Relaxed structures: P4/nmm CaHI(001) on Pm-3m BaSnO3(100)

1 cell of CaHI(001) on 1 of BaSnO3(100), with [010] along [010]; the film is strained by +2.8% and +2.8% in the plane and −3.4% along its normal. The learned potential PET-MAD placed the film on the substrate, for up to three pairs of terminations. DFT then relaxed up to 6 Å on each side of the interface, with the rest of the substrate held and the rest of the film rigid, and the same atoms of each slab alone.

The interface (5 Ba, 6 Ca, 6 H, 6 I, 15 O and 5 Sn atoms), relaxed in r2SCAN+rVV10:
43
Lattice="4.1233 0 0 0 4.1233 0 0 0 57.6" pbc="T T F"
O 2.059 2.06 6.753
Ba 0.001 4.122 6.877
O 0 2.06 8.813
Sn 2.061 2.059 8.792
O 2.062 4.122 8.814
O 2.061 2.062 10.863
Ba 4.121 4.12 10.892
O 2.062 0 12.926
O 0 2.062 12.926
Sn 2.062 2.062 12.926
Ba 0 0 14.988
O 2.062 2.062 14.988
O 2.062 0 17.049
O 0 2.062 17.049
Sn 2.062 2.062 17.049
Ba 0 0 19.111
O 2.062 2.062 19.111
O 2.062 0 21.177
O 0.001 2.062 21.177
Sn 2.062 2.062 21.165
O 2.063 2.061 23.229
Ba 0.001 4.122 23.276
Sn 2.063 2.061 25.246
O 0.001 2.061 25.287
O 2.063 4.122 25.288
I 2.071 2.018 28.535
Ca 0.009 4.078 30.034
H 0.009 2.016 31.212
H 2.071 4.079 31.212
Ca 2.071 2.016 32.379
I 0.01 4.077 33.904
I 2.07 2.014 37.003
Ca 0.009 4.076 38.516
H 0.007 2.016 39.685
H 2.072 4.075 39.686
Ca 2.071 2.014 40.854
I 0.01 4.077 42.368
I 2.07 2.014 45.467
Ca 0.009 4.076 46.98
H 0.006 2.018 48.146
H 2.067 4.077 48.147
Ca 2.068 2.015 49.311
I 0.007 4.078 50.855

The strained slab of P4/nmm CaHI(001) alone (6 Ca, 6 H and 6 I atoms), relaxed in r2SCAN+rVV10:
18
Lattice="4.1233 0 0 0 4.1233 0 0 0 35.84" pbc="T T F"
I 2.073 2.012 6.743
Ca 0.011 4.074 8.285
H 0.012 2.012 9.452
H 2.073 4.074 9.452
Ca 2.073 2.012 10.611
I 0.013 4.072 12.129
I 2.074 2.009 15.228
Ca 0.012 4.072 16.741
H 0.01 2.012 17.91
H 2.075 4.071 17.911
Ca 2.074 2.01 19.08
I 0.013 4.072 20.593
I 2.074 2.009 23.692
Ca 0.012 4.072 25.206
H 0.009 2.014 26.371
H 2.071 4.072 26.373
Ca 2.071 2.011 27.536
I 0.011 4.074 29.081

The interface (5 Ba, 6 Ca, 6 H, 6 I, 15 O and 5 Sn atoms), relaxed in r2SCAN+rVV10:
43
Lattice="4.1233 0 0 0 4.1233 0 0 0 57.6" pbc="T T F"
Sn 2.06 2.06 6.724
O 4.122 2.059 6.706
O 2.064 4.122 6.706
Ba 4.122 4.12 8.697
O 2.062 2.061 8.75
O 0.001 2.061 10.806
Sn 2.062 2.06 10.812
O 2.064 4.122 10.807
Ba 0 0 12.867
O 2.062 2.062 12.867
O 2.062 0 14.928
O 0 2.062 14.928
Sn 2.062 2.062 14.928
Ba 0 0 16.99
O 2.062 2.062 16.99
O 2.062 0 19.052
O 0 2.062 19.052
Sn 2.062 2.062 19.052
Ba 0 0 21.094
O 2.062 2.062 21.112
O 2.062 0 23.16
O 0 2.062 23.164
Sn 2.062 2.062 23.193
Ba 0 0.002 25.1
O 2.063 2.061 25.23
I 2.075 4.114 28.526
Ca 0.014 2.053 30.079
H 2.076 2.053 31.243
H 0.015 4.114 31.238
Ca 2.076 4.114 32.411
I 0.015 2.052 33.933
I 2.075 4.113 37.032
Ca 0.014 2.052 38.545
H 2.077 2.051 39.715
H 0.012 4.115 39.714
Ca 2.076 4.114 40.884
I 0.015 2.052 42.397
I 2.075 4.113 45.496
Ca 0.014 2.052 47.009
H 2.073 2.052 48.176
H 0.011 4.117 48.175
Ca 2.073 4.114 49.34
I 0.013 2.054 50.884
